Relaxed structures from a DFT study of atomic F adsorbed on fluorinated anatase TiO2(101), with 5.2 terminal F and 5.2 bridging F per nm²

They can include metastable forms and reference structures, such as a clean host or a free molecule. Learned potentials proposed many of the starting structures, and made any amorphous part.

A slab (F25O84Ti48, net moment 1 μB), relaxed in r2SCAN+rVV10 with the first 42 atoms held:
157
Lattice="11.3252 0 0 0 10.2475 0 0 0 32" pbc="T T F"
F 3.767 3.546 5.002
F 7.538 3.544 5.002
F 11.314 3.545 5
F 1.879 8.669 5.002
F 5.65 8.667 5.001
F 9.429 8.669 5.001
F 3.764 1.224 6.089
F 7.542 1.224 6.09
F 11.317 1.224 6.089
F 1.877 6.347 6.089
F 5.652 6.347 6.089
F 9.429 6.348 6.089
Ti 3.766 3.128 6.697
Ti 7.542 3.128 6.697
Ti 11.317 3.127 6.695
Ti 1.878 8.25 6.697
Ti 5.652 8.25 6.696
Ti 9.428 8.251 6.696
O 1.878 3.411 6.979
O 5.653 3.412 6.982
O 9.428 3.411 6.98
O 3.765 8.535 6.982
O 7.541 8.535 6.98
O 11.316 8.536 6.98
O 3.765 4.921 7.495
O 7.541 4.921 7.494
O 11.316 4.92 7.494
O 1.878 10.044 7.495
O 5.653 10.044 7.493
O 9.428 10.045 7.494
Ti 3.766 0.142 7.724
Ti 7.541 0.141 7.724
Ti 11.317 0.142 7.724
Ti 1.879 5.265 7.725
Ti 5.654 5.265 7.725
Ti 9.43 5.266 7.725
O 3.767 1.957 8.402
O 7.542 1.957 8.403
O 11.316 1.958 8.403
O 1.879 7.081 8.402
O 5.655 7.081 8.403
O 9.43 7.081 8.403
O 1.88 4.924 9.566
O 5.655 4.922 9.573
O 9.426 4.922 9.568
O 11.315 10.049 9.565
O 3.766 10.05 9.567
O 7.539 10.05 9.565
Ti 3.775 1.675 10.264
Ti 7.534 1.684 10.264
Ti 11.316 1.682 10.264
Ti 1.88 6.798 10.264
Ti 5.651 6.79 10.273
Ti 9.428 6.799 10.266
O 1.882 2.021 10.463
O 5.654 2.026 10.468
O 9.427 2.025 10.465
O 3.765 7.137 10.47
O 7.541 7.137 10.471
O 11.316 7.141 10.469
O 3.771 3.51 11.032
O 7.538 3.51 11.041
O 11.316 3.509 11.026
O 1.879 8.632 11.022
O 5.653 8.631 11.012
O 9.427 8.632 11.018
Ti 1.883 3.849 11.217
Ti 5.651 3.873 11.241
Ti 9.428 3.854 11.22
Ti 3.768 8.976 11.224
Ti 7.538 8.978 11.206
Ti 11.317 8.98 11.212
O 3.776 0.587 11.906
O 7.539 0.592 11.898
O 11.317 0.594 11.9
O 1.878 5.708 11.905
O 5.648 5.709 11.925
O 9.43 5.709 11.908
O 1.885 3.542 13.085
O 5.65 3.555 13.123
O 9.433 3.552 13.102
O 3.779 8.675 13.091
O 7.525 8.681 13.079
O 11.31 8.687 13.084
Ti 3.782 0.282 13.771
Ti 7.529 0.304 13.763
Ti 11.317 0.296 13.766
Ti 1.877 5.401 13.768
Ti 5.652 5.387 13.826
Ti 9.429 5.408 13.776
O 1.885 0.639 13.954
O 5.655 0.64 13.986
O 9.428 0.651 13.96
O 3.765 5.739 13.999
O 11.313 5.743 13.984
O 7.54 5.763 13.967
O 1.872 7.243 14.498
O 9.434 7.251 14.502
O 3.776 2.118 14.556
O 7.536 2.12 14.565
O 11.316 2.119 14.551
O 5.651 7.236 14.575
Ti 1.887 2.447 14.738
Ti 9.427 2.461 14.744
Ti 7.544 7.589 14.709
Ti 11.318 7.585 14.724
Ti 5.652 2.489 14.789
Ti 3.757 7.569 14.758
O 1.858 4.327 15.411
O 9.387 4.352 15.444
O 0.012 9.476 15.415
O 3.757 9.461 15.422
O 7.567 9.48 15.394
O 5.687 4.339 15.483
O 1.898 2.172 16.603
O 9.427 2.198 16.619
O 3.683 7.303 16.609
O 7.617 7.332 16.578
O 11.32 7.32 16.586
O 5.633 2.216 16.661
Ti 1.883 4.013 17.235
Ti 3.767 9.127 17.245
Ti 0.007 9.156 17.242
Ti 7.566 9.185 17.22
Ti 9.421 4.018 17.269
Ti 5.636 3.978 17.381
O 5.668 9.466 17.432
O 3.756 4.365 17.471
O 11.306 4.358 17.499
O 1.889 9.478 17.525
O 9.457 9.502 17.485
O 7.516 4.398 17.608
O 5.68 6.181 17.689
O 1.885 5.873 17.94
O 7.557 0.737 18.023
O 0.008 0.758 18.029
O 9.454 5.904 18.002
O 3.78 0.724 18.059
Ti 1.895 1.027 18.334
Ti 9.452 1.027 18.331
Ti 0.045 6.156 18.296
Ti 7.65 6.223 18.29
Ti 5.661 0.93 18.372
Ti 3.748 6.125 18.438
F 1.886 2.937 18.899
F 9.436 2.93 18.92
F 0.003 8.052 18.888
F 3.892 8.053 18.895
F 7.566 8.127 18.872
F 5.752 2.749 18.975
F 5.234 5.019 19.254
F 5.677 0.361 20.02
F 1.878 0.617 20.03
F 9.439 0.588 20.019
F 0.037 5.724 19.986
F 7.6 5.892 20.002
F 3.182 5.998 20.088

A slab (F25O84Ti48, net moment 1 μB), relaxed in r2SCAN+rVV10 with the first 42 atoms held:
157
Lattice="11.3252 0 0 0 10.2475 0 0 0 32" pbc="T T F"
F 3.767 3.546 5.002
F 7.538 3.544 5.002
F 11.314 3.545 5
F 1.879 8.669 5.002
F 5.65 8.667 5.001
F 9.429 8.669 5.001
F 3.764 1.224 6.089
F 7.542 1.224 6.09
F 11.317 1.224 6.089
F 1.877 6.347 6.089
F 5.652 6.347 6.089
F 9.429 6.348 6.089
Ti 3.766 3.128 6.697
Ti 7.542 3.128 6.697
Ti 11.317 3.127 6.695
Ti 1.878 8.25 6.697
Ti 5.652 8.25 6.696
Ti 9.428 8.251 6.696
O 1.878 3.411 6.979
O 5.653 3.412 6.982
O 9.428 3.411 6.98
O 3.765 8.535 6.982
O 7.541 8.535 6.98
O 11.316 8.536 6.98
O 3.765 4.921 7.495
O 7.541 4.921 7.494
O 11.316 4.92 7.494
O 1.878 10.044 7.495
O 5.653 10.044 7.493
O 9.428 10.045 7.494
Ti 3.766 0.142 7.724
Ti 7.541 0.141 7.724
Ti 11.317 0.142 7.724
Ti 1.879 5.265 7.725
Ti 5.654 5.265 7.725
Ti 9.43 5.266 7.725
O 3.767 1.957 8.402
O 7.542 1.957 8.403
O 11.316 1.958 8.403
O 1.879 7.081 8.402
O 5.655 7.081 8.403
O 9.43 7.081 8.403
O 1.882 4.923 9.565
O 5.657 4.922 9.568
O 9.431 4.924 9.569
O 7.541 10.049 9.567
O 11.312 10.048 9.568
O 3.761 10.052 9.566
Ti 3.77 1.692 10.275
Ti 7.547 1.669 10.265
Ti 11.315 1.672 10.265
Ti 1.874 6.802 10.266
Ti 5.651 6.793 10.262
Ti 9.425 6.799 10.266
O 1.88 2.019 10.47
O 5.66 2.021 10.469
O 9.431 2.019 10.47
O 3.763 7.143 10.468
O 7.537 7.143 10.464
O 11.312 7.149 10.463
O 3.77 3.511 11.026
O 7.546 3.507 11.033
O 11.318 3.507 11.028
O 1.878 8.636 11.02
O 5.646 8.634 11.011
O 9.425 8.629 11.041
Ti 5.665 3.85 11.235
Ti 1.875 3.858 11.214
Ti 9.431 3.858 11.228
Ti 3.766 8.997 11.18
Ti 7.534 8.974 11.228
Ti 11.312 8.979 11.228
O 3.785 0.593 11.911
O 7.546 0.583 11.912
O 11.316 0.587 11.908
O 1.849 5.713 11.899
O 5.654 5.71 11.906
O 9.42 5.712 11.906
O 5.664 3.549 13.109
O 1.897 3.555 13.092
O 9.441 3.56 13.104
O 0.009 8.676 13.101
O 3.762 8.682 13.074
O 7.495 8.665 13.09
Ti 3.781 0.318 13.801
Ti 7.55 0.271 13.781
Ti 11.321 0.288 13.78
Ti 1.867 5.401 13.771
Ti 5.64 5.383 13.767
Ti 9.42 5.409 13.779
O 3.752 5.781 13.892
O 5.667 0.628 14.015
O 9.436 0.639 13.977
O 1.887 0.655 13.965
O 7.52 5.761 13.952
O 11.309 5.778 13.956
O 7.55 2.121 14.538
O 9.421 7.242 14.537
O 3.783 2.114 14.585
O 11.319 2.125 14.55
O 1.883 7.228 14.626
O 5.624 7.223 14.625
Ti 3.758 7.621 14.624
Ti 1.877 2.466 14.748
Ti 5.687 2.446 14.829
Ti 9.431 2.464 14.764
Ti 7.536 7.568 14.771
Ti 11.296 7.591 14.771
O 5.589 4.349 15.436
O 1.838 4.356 15.41
O 9.385 4.359 15.446
O 7.6 9.438 15.413
O 0.015 9.475 15.428
O 3.757 9.452 15.417
O 1.877 2.221 16.608
O 9.416 2.2 16.617
O 3.749 7.212 16.569
O 7.552 7.26 16.602
O 11.267 7.324 16.619
O 5.761 2.226 16.677
Ti 5.573 4.048 17.264
Ti 9.384 4.037 17.286
Ti 1.839 4.059 17.252
Ti 7.546 9.133 17.258
Ti 0.025 9.185 17.276
Ti 3.884 9.328 17.309
O 3.69 4.469 17.43
O 5.696 9.35 17.427
O 11.282 4.406 17.5
O 1.895 9.525 17.519
O 9.47 9.497 17.522
O 7.471 4.348 17.577
O 7.563 0.681 17.976
O 0.009 0.782 18.039
O 3.815 0.795 18.005
O 1.839 5.947 18.034
O 5.591 5.936 18.034
O 9.379 5.868 18.074
Ti 1.934 1.05 18.316
Ti 9.467 1.018 18.34
Ti 11.26 6.184 18.338
Ti 3.704 6.166 18.4
Ti 7.488 6.152 18.357
Ti 5.894 1.228 18.72
F 9.461 2.94 18.909
F 1.88 2.985 18.889
F 5.103 3.035 18.88
F 7.589 8.048 18.91
F 0.01 8.079 18.918
F 3.739 8.078 18.857
F 5.406 0.038 19.909
F 6.937 2.021 19.908
F 9.445 0.585 20.026
F 1.938 0.668 20.018
F 7.443 5.737 20.05
F 11.298 5.744 20.027
F 3.713 5.679 20.071
